Relaxed structures: P63/mcm Zr5Al3C(10-11) on Fm-3m Au(111)

2 cells of Zr5Al3C(10-11) on 21 of Au(111), with [2-1-1-3] along [3-41]; the film is strained by +4.8% and −3.1% in the plane and −0.4% along its normal. The learned potential PET-MAD placed the film on the substrate, for up to three pairs of terminations. DFT then relaxed up to 6 Å on each side of the interface, with the rest of the substrate held and the rest of the film rigid, and the same atoms of each slab alone.

The strained slab of P63/mcm Zr5Al3C(10-11) alone (36 Al, 12 C and 60 Zr atoms), relaxed in r2SCAN+rVV10:
108
Lattice="-2.9074 10.0714 0 -13.0831 -7.5535 0 0 0 25.6" pbc="T T F"
C -12.584 -5.87 6.698
Zr -11.687 -3.964 6.695
C -7.497 2.943 6.699
Zr -6.599 4.848 6.696
Zr -0.639 -0.19 6.777
Zr -8.634 1.069 6.778
Zr -4.183 -1.375 7.166
Zr -12.178 -0.116 7.166
Al -14.013 -2.456 7.41
Al -8.925 6.357 7.409
Al -9.776 -1.754 7.732
Al -3.029 1.156 7.717
Al -11.024 2.415 7.717
Al -4.689 7.059 7.732
Zr -8.704 -4.493 7.837
Zr -5.886 1.774 7.774
Zr -13.881 3.032 7.774
Zr -3.617 4.32 7.836
Zr -13.621 -5.35 8.716
Zr -8.533 3.462 8.716
C -7.796 1.127 8.76
C -15.791 2.386 8.76
Zr -7.162 -1.163 8.851
Zr -15.157 0.096 8.851
Zr -12.076 -1.963 9.374
Zr -6.989 6.85 9.374
Al -10.922 -4.75 9.51
Al -5.834 4.062 9.51
Al -4.624 -0.229 9.702
Al -12.619 1.03 9.702
Zr -1.736 -0.815 9.819
Zr -9.732 0.444 9.819
Al -1.754 4.835 10.024
Al -9.75 6.094 10.024
Zr -3.467 2.553 10.184
Zr -11.463 3.812 10.185
C -8.037 -0.693 10.903
Zr -6.839 1.339 10.85
Zr -14.834 2.598 10.85
C -2.949 8.12 10.903
Zr -9.226 -2.712 11.005
Zr -4.138 6.101 11.005
Zr -12.633 -3.825 11.546
Zr -7.545 4.987 11.546
Al -1.248 1.401 11.666
Al -9.243 2.659 11.666
Zr -6.347 -1.831 11.995
Zr -14.342 -0.572 11.995
Al -11.414 -1.138 12.09
Al -6.326 7.674 12.09
Zr -3.88 0.59 12.341
Zr -11.875 1.849 12.341
Al -10.229 -5.465 12.376
Al -5.141 3.348 12.376
Zr -8.902 -0.184 13.015
Zr -3.814 8.629 13.015
C -8.25 -2.489 13.11
C -3.162 6.323 13.11
Zr -2.511 4.02 13.207
Zr -10.506 5.279 13.207
Al -6.27 0.489 13.844
Al -14.265 1.748 13.844
Zr -12.616 -5.567 13.882
Zr -7.529 3.246 13.882
Al -13.09 -2.556 14.049
Al -8.003 6.257 14.049
Zr -10.149 -3.167 14.214
Zr -5.061 5.646 14.214
Al -2.129 1.091 14.559
Al -10.124 2.35 14.559
Zr -3.925 -1.155 14.68
Zr -11.92 0.104 14.68
Zr -7.291 -2.298 15.201
Zr -2.203 6.515 15.201
C -8.47 -4.357 15.324
Zr -4.547 2.435 15.32
Zr -12.542 3.694 15.32
C -3.382 4.456 15.324
Zr -7.897 1.229 16.02
Zr -15.893 2.488 16.02
Al -9.667 -0.984 16.195
Al -4.58 7.828 16.195
Al -11.837 -4.919 16.544
Zr -1.696 3.311 16.473
Al -6.749 3.893 16.544
Zr -9.691 4.57 16.473
Zr -12.278 -2.042 16.665
Zr -7.19 6.77 16.665
Al -5.599 -0.46 16.899
Al -13.595 0.799 16.899
Zr -9.313 -3.888 17.377
Zr -4.225 4.924 17.377
Zr -2.862 0.358 17.451
Zr -10.857 1.617 17.451
C -3.599 2.513 17.525
C -11.594 3.772 17.525
Al -6.668 -2.933 18.095
Al -14.664 -1.674 18.095
Zr -7.99 -0.403 18.447
Zr -5.484 2.1 18.398
Zr -13.48 3.358 18.398
Zr -2.902 8.41 18.447
Al -13.418 -6.242 18.473
Al -8.33 2.571 18.473
Al -10.598 -1.306 18.779
Al -5.51 7.506 18.779
Zr -12.435 -3.605 18.937
Zr -7.347 5.207 18.937
